Relaxed structures from a DFT study of interstitial Ru in ScAl7N8 (Cm)

They can include metastable forms and reference structures, such as a clean host or a free molecule. Learned potentials proposed many of the starting structures, and made any amorphous part.

A periodic cell (Al28N32RuSc4, net moment 2 μB), relaxed in DD-RSH-CAM:
65
Lattice="-5.0116 6.3218 5.4805 5.0116 6.3218 -5.4805 -5.0257 6.3218 -5.484" pbc="T T T"
Al 0.039 11.065 -8.298
Al -2.286 9.429 -7.576
N -0.462 9.45 -7.551
Al 2.436 9.459 -7.398
Al -2.441 12.591 -7.289
N -0.54 12.582 -7.279
Al -2.539 15.775 -7.275
Ru -4.189 9.559 -6.257
N -2.923 6.34 -5.469
Sc -5.009 6.486 -5.469
N -2.378 9.466 -5.462
Sc -0.154 9.461 -5.505
Sc -5.009 12.415 -5.481
N -2.919 12.584 -5.462
Al -4.995 15.774 -5.47
N 2.092 9.449 -5.44
N -3.051 15.78 -5.443
N -5.559 14.214 -4.592
Al -2.48 14.178 -4.555
N -5.561 17.334 -4.59
Al -2.341 7.839 -4.513
Al -2.331 11.091 -4.501
N -0.429 7.746 -4.441
Al 2.23 7.721 -4.412
N -0.426 11.174 -4.432
N -5.956 7.813 -4.261
N -5.943 11.066 -4.271
N -3.102 4.738 -2.764
N 1.997 4.748 -2.828
Al 0.016 4.794 -2.785
N -3.112 7.887 -2.764
N -3.106 11.031 -2.757
Al -4.965 14.161 -2.823
N -3.096 14.177 -2.761
Al -5.043 7.872 -2.674
Al -5.039 11.031 -2.679
N 1.844 7.845 -2.579
Al -0.016 7.857 -2.633
Al -0.009 11.069 -2.63
N -0.694 3.152 -1.999
Al -2.542 6.293 -1.857
N -0.671 6.287 -1.906
N -5.651 9.452 -1.881
Al -2.48 9.457 -1.852
Al -2.535 12.624 -1.85
N -0.66 12.648 -1.896
N -0.586 9.462 -1.817
Al -7.451 12.634 -1.815
N -5.551 12.645 -1.809
Al -5.009 6.332 0.017
N -3.106 6.34 -0.039
Sc -5.004 9.458 0.037
N -2.937 9.452 -0.026
Al -5.015 12.586 0.005
N -3.112 12.562 -0.036
Al -1.04 3.109 0.44
Al -2.412 7.864 0.848
Al -2.415 11.037 0.852
Al -7.5 11.063 0.92
N -5.617 7.792 0.978
N -5.627 11.132 0.962
Al -2.765 4.855 1.063
N -3.008 7.82 2.643
Al -4.977 7.831 2.719
N -3.161 4.738 2.897

A periodic cell (Al28N32RuSc4, charge -1, net moment 1 μB), relaxed in DD-RSH-CAM:
65
Lattice="-5.0116 6.3218 5.4805 5.0116 6.3218 -5.4805 -5.0257 6.3218 -5.484" pbc="T T T"
Al 0.031 11.061 -8.308
N -0.474 9.447 -7.574
Al -2.312 9.425 -7.527
Al 2.455 9.457 -7.394
Al -2.445 12.59 -7.29
N -0.541 12.573 -7.27
Al -2.54 15.774 -7.267
Ru -4.222 9.599 -6.276
N -2.924 6.346 -5.468
Sc -5.007 6.533 -5.475
N -2.337 9.466 -5.481
Sc -0.168 9.461 -5.514
Sc -5.009 12.365 -5.492
N -2.919 12.579 -5.461
Al -4.992 15.774 -5.47
N 2.112 9.446 -5.441
N -3.047 15.779 -5.436
N -5.554 14.203 -4.608
Al -2.481 14.168 -4.553
N -5.556 17.345 -4.606
Al -2.36 7.869 -4.525
Al -2.349 11.062 -4.513
N -0.431 7.75 -4.438
Al 2.233 7.743 -4.414
N -0.429 11.171 -4.427
N -5.977 7.788 -4.213
N -5.962 11.086 -4.224
N -3.111 4.741 -2.766
Al 0.017 4.771 -2.791
N 2.007 4.76 -2.831
N -3.112 7.89 -2.757
Al -4.972 14.163 -2.834
N -3.105 14.172 -2.763
Al -5.04 7.867 -2.655
Al -5.033 11.034 -2.664
N -3.101 11.028 -2.749
Al -0.022 7.855 -2.635
N 1.837 7.851 -2.573
Al -0.014 11.073 -2.629
N -0.718 3.152 -2.122
Al -2.541 6.291 -1.86
N -0.675 6.283 -1.917
N -5.648 9.452 -1.863
Al -2.531 12.627 -1.852
N -0.66 12.656 -1.902
Al -2.481 9.457 -1.845
N -0.591 9.462 -1.814
Al -7.453 12.631 -1.816
N -5.551 12.651 -1.802
Al -5.004 6.317 0.021
N -3.102 6.329 -0.04
N -2.936 9.451 -0.018
Al -5.01 12.6 0.007
N -3.108 12.571 -0.037
Sc -5.006 9.458 0.058
Al -0.957 3.104 0.489
Al -2.405 7.854 0.851
Al -2.409 11.045 0.857
Al -7.501 11.073 0.923
N -5.629 11.148 0.945
N -5.618 7.774 0.96
Al -2.762 4.829 1.06
N -2.999 7.809 2.641
Al -4.973 7.855 2.712
N -3.167 4.731 2.903

A periodic cell (Al28N32RuSc4, charge -2), relaxed in DD-RSH-CAM:
65
Lattice="-5.0116 6.3218 5.4805 5.0116 6.3218 -5.4805 -5.0257 6.3218 -5.484" pbc="T T T"
Al 0.018 11.057 -8.312
N -0.478 9.441 -7.588
Al -2.328 9.404 -7.511
Al 2.457 9.459 -7.403
Al -2.435 12.596 -7.297
N -0.533 12.579 -7.276
Al -2.54 15.776 -7.264
Ru -4.192 9.767 -6.249
N -2.915 6.344 -5.465
Sc -4.999 6.54 -5.47
N -2.297 9.441 -5.498
Sc -0.183 9.465 -5.522
Sc -4.958 12.257 -5.527
N -2.87 12.62 -5.471
Al -0.015 12.646 -5.451
Al -4.995 15.757 -5.467
N 2.11 9.442 -5.45
N -3.045 15.788 -5.431
Al -2.401 11.042 -4.558
N -5.545 14.174 -4.621
N -5.55 17.344 -4.617
Al -2.353 7.872 -4.536
Al -2.466 14.18 -4.547
N -0.405 7.75 -4.436
Al 2.212 7.747 -4.418
N -0.435 11.172 -4.426
N -5.995 7.779 -4.218
N -5.99 11.067 -4.211
N -3.128 4.746 -2.767
N 2.026 4.764 -2.832
N -3.117 7.895 -2.766
Al -4.979 14.154 -2.849
N -3.113 14.171 -2.766
Al 0.008 4.751 -2.732
Al -5.044 7.872 -2.664
Al -5.037 11.025 -2.673
N -3.102 11.031 -2.749
Al -0.025 7.854 -2.626
N 1.833 7.859 -2.569
Al -0.028 11.081 -2.63
N -0.74 3.147 -2.132
Al -2.552 6.293 -1.856
N -0.699 6.302 -1.919
N -5.644 9.448 -1.85
Al -2.533 12.631 -1.856
N -0.66 12.666 -1.89
Al -2.482 9.459 -1.849
N -0.594 9.467 -1.815
Al -7.452 12.624 -1.817
N -5.552 12.644 -1.799
N -3.122 6.326 -0.041
N -2.927 9.445 -0.017
Al -5.01 12.593 0.012
N -3.111 12.564 -0.043
Sc -4.997 9.464 0.075
Al -0.931 3.09 0.451
Al -2.39 7.833 0.849
Al -2.402 11.044 0.86
Al -7.49 11.074 0.934
N -5.602 7.787 0.982
N -5.618 11.151 0.964
Al -2.776 4.822 1.058
N -3.001 7.797 2.642
Al -4.972 7.89 2.752
N -3.181 4.728 2.912

A periodic cell (Al28N32RuSc4, charge -3, net moment 1 μB), relaxed in DD-RSH-CAM:
65
Lattice="-5.0116 6.3218 5.4805 5.0116 6.3218 -5.4805 -5.0257 6.3218 -5.484" pbc="T T T"
Al 0.027 11.11 -8.253
N -0.497 9.493 -7.524
Al 2.358 9.479 -7.453
N -0.491 12.698 -7.367
Al -2.399 9.518 -7.308
Al -2.384 12.69 -7.317
Al -2.731 15.8 -7.241
N 2.046 9.433 -5.543
Sc -0.156 9.451 -5.494
N -2.736 12.768 -5.515
Sc -4.981 6.436 -5.381
N -2.915 6.386 -5.406
N -2.296 9.505 -5.445
Sc -4.864 12.373 -5.352
Al -5.018 15.751 -5.385
N -3.103 15.848 -5.354
Al 2.316 7.823 -4.471
Al -2.327 7.907 -4.472
Ru -4.093 10.038 -4.525
N -0.208 11.242 -4.54
Al -2.166 11.26 -4.538
N -5.56 14.195 -4.506
Al -2.4 14.281 -4.543
N -5.597 17.325 -4.525
N -0.436 7.72 -4.407
N -5.884 7.937 -4.444
N -6.045 10.987 -4.35
Al -5.017 8.089 -2.801
Al -4.997 14.174 -2.763
N -3.108 14.165 -2.76
Al 0.006 4.734 -2.681
N -3.114 4.801 -2.738
N 1.96 4.758 -2.708
N -3.033 7.921 -2.682
N 1.859 7.856 -2.665
N -2.184 11.119 -2.681
Al 0.015 7.795 -2.613
Al -5.259 10.943 -2.632
Al -0.199 11.136 -2.618
N -0.777 3.177 -1.962
N -0.613 6.245 -1.808
Al -2.488 6.334 -1.778
N -5.919 9.384 -1.813
Al -2.37 9.521 -1.807
Al -7.546 12.689 -1.777
N -5.64 12.675 -1.79
Al -2.387 12.689 -1.793
N -0.503 12.851 -1.793
N -0.435 9.374 -1.728
Al -0.958 3.166 -0.063
Sc -4.938 9.563 -0.071
N -3.072 6.419 0.009
Al -4.959 6.455 -0.035
N -2.855 9.473 0.039
Al -4.991 12.573 0.01
N -3.075 12.592 0.004
Al -2.436 11.048 0.943
Al -2.871 4.813 1.045
N -5.536 7.908 0.991
Al -2.4 7.908 0.953
Al -7.473 11.109 0.964
N -5.604 11.133 1.024
Al -4.963 7.989 2.755
N -3.051 7.967 2.777
N -3.248 4.799 2.919

A periodic cell (Al28N32RuSc4, charge -4), relaxed in DD-RSH-CAM:
65
Lattice="-5.0116 6.3218 5.4805 5.0116 6.3218 -5.4805 -5.0257 6.3218 -5.484" pbc="T T T"
Al -0.407 10.812 -8.341
N -0.551 12.561 -7.395
Al -3.035 9.484 -7.25
N -1.202 9.484 -7.278
Al -2.482 12.61 -7.339
Sc 0.124 9.482 -5.738
Al 0.022 6.483 -5.567
N 1.888 6.48 -5.565
Al 0.022 12.482 -5.568
N -2.779 6.373 -5.49
N -2.777 12.593 -5.49
N 2.248 9.483 -5.417
Al -4.995 9.484 -5.314
N -3.133 9.483 -5.288
Sc -4.889 12.936 -5.303
Sc -4.89 18.676 -5.303
Al 2.628 7.884 -4.553
Al -2.177 14.107 -4.603
N -5.534 7.86 -4.53
Al -2.401 7.938 -4.538
N -0.519 7.942 -4.508
Al -2.401 11.028 -4.538
N -0.518 11.022 -4.508
N -5.534 11.108 -4.53
Ru -3.537 15.804 -3.661
Al -5.419 14.475 -2.859
Al -4.921 7.833 -2.783
Al -4.922 11.133 -2.783
N -2.188 4.781 -2.71
N 1.724 4.836 -2.672
N -3.021 7.869 -2.727
N 1.999 7.912 -2.741
Al 0.091 7.975 -2.717
Al 0.09 10.991 -2.717
N -3.022 11.097 -2.728
N -2.186 14.185 -2.71
Al -0.178 4.874 -2.648
N -5.501 9.483 -2.146
Al -7.372 9.482 -1.92
Al -7.494 12.677 -1.858
N -5.564 12.727 -1.914
Al -2.344 6.358 -1.784
N -0.472 6.525 -1.761
Al -2.481 9.483 -1.827
N -0.556 9.483 -1.765
N -0.472 12.441 -1.761
Al -2.345 12.607 -1.785
Al -2.166 3.161 -1.709
N -0.243 3.162 -1.68
N -3.123 6.163 -0.085
N -7.302 9.482 -0.075
Sc -5.174 9.484 -0.116
N -3.134 9.483 -0.102
Al -0.498 9.483 0.276
Al -2.383 4.76 0.928
N -5.26 7.692 0.89
Al -3.004 7.839 0.922
Al -3.002 11.126 0.921
Al -7.192 11.18 0.877
N -5.265 11.274 0.892
N -1.193 7.899 0.971
N -1.192 11.068 0.971
N -3.013 4.731 2.74
Al -5.19 7.77 2.832
N -3.287 7.809 2.81

A periodic cell (Al28N32RuSc4), relaxed in DD-RSH-CAM:
65
Lattice="-5.0116 6.3218 5.4805 5.0116 6.3218 -5.4805 -5.0257 6.3218 -5.484" pbc="T T T"
Al 0.06 10.989 -8.158
N -0.615 9.437 -7.372
Al -2.616 15.733 -7.374
Al -2.498 9.485 -7.313
Al -2.453 12.628 -7.316
N -0.536 12.588 -7.307
Sc 0.026 9.421 -5.456
Al -4.974 9.522 -5.492
N -3.065 9.549 -5.481
N 2.107 9.451 -5.471
N -2.968 12.638 -5.489
N -3.023 15.747 -5.486
Al -0.877 6.412 -5.42
N 2.72 6.371 -5.417
Al -4.96 15.751 -5.449
Al 2.716 7.942 -4.506
N -5.39 8.037 -4.498
Al -2.675 8.005 -4.469
N -5.617 10.973 -4.511
Al -2.471 11.097 -4.532
N -0.589 11.109 -4.525
Al -2.458 14.17 -4.536
N -5.615 14.293 -4.497
N -0.789 7.906 -4.422
N -5.432 17.209 -4.441
Al 0.052 4.756 -2.777
N 1.884 7.831 -2.779
Al 0.033 11.049 -2.776
N -3.062 4.707 -2.677
N 1.969 4.742 -2.725
Al -4.987 7.85 -2.721
Al -0.009 7.85 -2.75
Al -5.113 10.904 -2.73
N -3.062 11.073 -2.693
Al -4.989 14.211 -2.729
N -3.059 14.234 -2.726
N -3.105 7.923 -2.634
N -5.817 9.312 -2.049
N -0.466 12.644 -2.023
N -0.503 3.158 -1.852
N -0.62 6.295 -1.935
Al -7.576 12.625 -1.938
N -5.654 12.643 -1.872
Al -2.405 3.143 -1.813
Al -2.497 6.31 -1.822
Al -2.416 9.488 -1.795
N -0.503 9.469 -1.809
Al -2.325 12.72 -1.848
Ru -4.091 11.458 -0.714
Sc -5.173 9.435 -0.13
Al -4.989 6.291 0.028
N -3.033 6.325 0.023
Sc -0.005 6.31 0.002
N -2.96 9.558 0.012
N -7.867 12.646 -0.007
Sc -0.119 12.619 -0.01
Al -2.459 4.716 0.921
Al -2.475 7.957 0.923
N -5.602 7.771 0.971
Al -7.588 10.987 0.982
N -5.672 11.129 0.984
Al -2.284 11.059 1.017
N -3.095 4.706 2.713
Al -4.942 7.909 2.692
N -3.059 7.921 2.726

A periodic cell (Al28N32RuSc4, charge +2), relaxed in HSE06:
65
Lattice="-5.0116 6.3218 5.4805 5.0116 6.3218 -5.4805 -5.0257 6.3218 -5.484" pbc="T T T"
Al 0.025 11.05 -8.236
Al -2.492 9.511 -7.371
N -0.604 9.494 -7.421
Al -2.415 12.646 -7.333
N -0.485 12.645 -7.313
N -3.103 9.613 -5.559
N -3.104 15.677 -5.559
N -2.946 6.324 -5.484
Sc 0.02 9.477 -5.494
N 2.085 9.488 -5.498
Sc -4.996 12.645 -5.489
N -2.928 12.645 -5.514
Al -0.035 12.645 -5.422
Al -2.63 8.113 -4.694
Al 2.586 7.917 -4.572
Al -2.461 11.109 -4.553
Al -2.461 14.182 -4.553
N -0.617 7.81 -4.524
N -5.558 8.004 -4.527
N -5.618 11.001 -4.505
N -0.586 11.125 -4.504
N -5.618 14.29 -4.506
N -5.558 17.287 -4.527
Ru -1.768 6.325 -3.65
N -3.048 4.738 -2.753
N 1.968 4.77 -2.77
Al -4.987 7.918 -2.755
N -3.049 7.909 -2.753
N 1.967 7.877 -2.771
Al -4.977 11.043 -2.756
N -3.073 11.048 -2.751
Al -4.978 14.248 -2.756
N -3.073 14.242 -2.752
Al 0.089 4.71 -2.722
Al 0.089 7.937 -2.722
Al 0.04 11.084 -2.745
N -0.612 12.645 -1.96
N -0.522 3.162 -1.85
N -0.639 6.323 -1.914
Al -7.504 9.457 -1.891
N -5.616 9.475 -1.941
N -0.522 9.485 -1.851
Al -2.492 12.646 -1.885
Al -2.42 3.147 -1.847
Al -2.42 9.5 -1.848
Al -7.425 12.645 -1.85
N -5.52 12.645 -1.85
Al -2.671 6.323 -1.595
Al -4.901 12.645 -0.068
Al -0.025 3.206 -0.008
Al -0.026 9.441 -0.008
Sc -4.992 9.492 -0.014
N -2.927 9.48 -0.018
N -2.989 12.645 -0.018
Sc -0.008 12.645 -0.036
N -3.105 6.324 0.148
Al -7.643 10.855 0.786
Al -2.426 11.05 0.909
Al -2.465 4.718 0.979
N -5.598 7.844 0.976
Al -2.465 7.93 0.98
N -5.629 11.158 0.957
Al -4.971 7.885 2.736
N -3.062 4.744 2.777
N -3.062 7.901 2.777

A periodic cell (Al28N32RuSc4, charge +2), relaxed in DD-RSH-CAM:
65
Lattice="-5.0116 6.3218 5.4805 5.0116 6.3218 -5.4805 -5.0257 6.3218 -5.484" pbc="T T T"
Al 0.024 11.049 -8.238
Al -2.492 9.509 -7.373
N -0.605 9.494 -7.422
Al -2.415 12.646 -7.332
N -0.487 12.645 -7.314
N -3.1 9.611 -5.558
N -3.101 15.679 -5.558
N -2.947 6.324 -5.481
Sc 0.018 9.478 -5.496
N 2.082 9.488 -5.498
Sc -4.999 12.645 -5.488
N -2.932 12.645 -5.514
Al -0.034 12.645 -5.421
Al -2.626 8.113 -4.693
Al 2.587 7.92 -4.571
Al -2.46 11.111 -4.553
Al -2.46 14.18 -4.553
N -0.616 7.809 -4.523
N -5.56 8.004 -4.526
N -5.616 11 -4.505
N -0.586 11.127 -4.504
N -5.617 14.291 -4.505
N -5.561 17.287 -4.526
Ru -1.766 6.325 -3.65
N -3.049 4.74 -2.754
N 1.967 4.769 -2.769
Al -4.989 7.919 -2.757
N -3.051 7.906 -2.755
N 1.966 7.879 -2.77
Al -4.977 11.041 -2.757
N -3.073 11.048 -2.751
Al -4.978 14.249 -2.757
N -3.074 14.243 -2.752
Al 0.09 4.713 -2.724
Al 0.089 7.934 -2.724
Al 0.039 11.085 -2.745
N -0.612 12.645 -1.96
N -0.521 3.165 -1.851
N -0.639 6.323 -1.917
Al -7.504 9.459 -1.892
N -5.617 9.475 -1.942
N -0.521 9.483 -1.851
Al -2.491 12.646 -1.886
Al -2.418 3.148 -1.847
Al -2.419 9.498 -1.848
Al -7.425 12.645 -1.848
N -5.52 12.645 -1.848
Al -2.671 6.323 -1.596
Al -4.901 12.645 -0.065
Al -0.025 3.205 -0.005
Al -0.026 9.442 -0.006
Sc -4.994 9.49 -0.015
N -2.93 9.48 -0.019
N -2.988 12.645 -0.017
Sc -0.009 12.645 -0.033
N -3.102 6.324 0.147
Al -7.639 10.856 0.787
Al -2.426 11.048 0.91
Al -2.462 4.716 0.979
N -5.598 7.842 0.977
Al -2.462 7.932 0.979
N -5.629 11.159 0.958
Al -4.973 7.884 2.736
N -3.063 4.745 2.775
N -3.063 7.9 2.776

A periodic cell (Al28N32RuSc4, charge +1, atomic moments summing to 0.9 μB), relaxed in r2SCAN:
65
Lattice="-5.0116 6.3218 5.4805 5.0116 6.3218 -5.4805 -5.0257 6.3218 -5.484" pbc="T T T"
Al 0.013 11.029 -8.223
N -0.627 9.464 -7.445
Al -2.503 9.478 -7.312
Al -2.416 12.632 -7.282
N -0.511 12.631 -7.283
Ru -4.129 14.538 -6.204
N 1.942 6.377 -5.478
Al -4.993 9.431 -5.454
N -3.045 9.498 -5.466
Sc -0.019 9.492 -5.51
N 2.047 9.464 -5.493
N -2.983 12.724 -5.461
Sc -4.993 18.91 -5.47
N -0.623 7.814 -4.58
Al -2.489 7.882 -4.583
Al -2.48 11.109 -4.551
N -5.616 7.941 -4.514
Al 2.544 7.928 -4.541
N -5.639 10.866 -4.467
N -0.601 11.146 -4.492
N -5.648 14.286 -4.509
Al -2.283 14.207 -4.448
N -5.783 17.393 -4.415
Al -0.076 7.806 -2.855
N -3.096 4.699 -2.765
Al -4.979 7.875 -2.77
N -3.089 7.873 -2.773
Al -4.948 11.052 -2.762
Al -4.956 14.24 -2.766
Al 0.031 4.727 -2.709
N 1.934 7.912 -2.689
N -3.063 11.074 -2.749
Al 0.03 11.063 -2.729
N -3.048 14.229 -2.721
N 1.913 4.766 -2.644
N -0.705 6.267 -1.995
N -5.487 9.465 -2
Al -2.559 6.283 -1.883
Al -2.556 9.462 -1.931
N -0.602 9.461 -1.866
Al -7.344 9.555 -1.866
N -5.522 12.634 -1.869
N -0.614 12.61 -1.904
N -0.525 3.135 -1.817
Al -2.442 3.154 -1.832
Al -7.429 12.626 -1.823
Al -2.492 12.645 -1.829
Sc -0.165 6.186 -0.017
Al -4.936 6.27 0.028
N -2.989 6.262 0
N -7.423 9.495 0.037
Sc -5.116 9.462 0.004
N -2.831 9.488 -0.002
N -7.93 12.613 -0.007
Al -4.984 12.662 -0.03
Al -0.856 9.588 0.072
Al -2.48 4.664 0.958
N -5.423 7.732 1.04
Al -2.563 7.828 0.983
Al -7.364 11.092 0.956
N -5.455 11.199 0.999
Al -2.644 11.172 1.016
N -3.066 4.747 2.763
Al -4.941 7.849 2.81
N -3.049 7.875 2.797
